Relaxed crystal structures

Zn2OS (I-42d), relaxed in HSE06:
{"group": "I-42d", "cell": {"a": 4.998, "c": 9.894}, "sites": [["Zn", "8d", 0.1938, 0.25, 0.125], ["O", "4a", 0, 0, 0], ["S", "4b", 0, 0, 0.5]]}

Zn2PI (I-42d), relaxed in HSE06:
{"group": "I-42d", "cell": {"a": 5.997, "c": 11.683}, "sites": [["Zn", "8d", 0.1609, 0.25, 0.125], ["P", "4a", 0, 0, 0], ["I", "4b", 0, 0, 0.5]]}

Zn2PBr (I-42d), relaxed in HSE06:
{"group": "I-42d", "cell": {"a": 5.761, "c": 11.582}, "sites": [["Zn", "8d", 0.1811, 0.25, 0.125], ["P", "4a", 0, 0, 0], ["Br", "4b", 0, 0, 0.5]]}

Zn2TeSe (R3m), relaxed in HSE06:
{"group": "R3m", "cell": {"a": 4.194, "c": 20.522}, "sites": [["Zn", "3a", 0, 0, 0], ["Zn", "3a", 0, 0, 0.4897], ["Te", "3a", 0, 0, 0.6191], ["Se", "3a", 0, 0, 0.1201]]}

Zn2OSe (I-42d), relaxed in HSE06:
{"group": "I-42d", "cell": {"a": 5.136, "c": 10.093}, "sites": [["Zn", "8d", 0.176, 0.25, 0.125], ["O", "4a", 0, 0, 0], ["Se", "4b", 0, 0, 0.5]]}
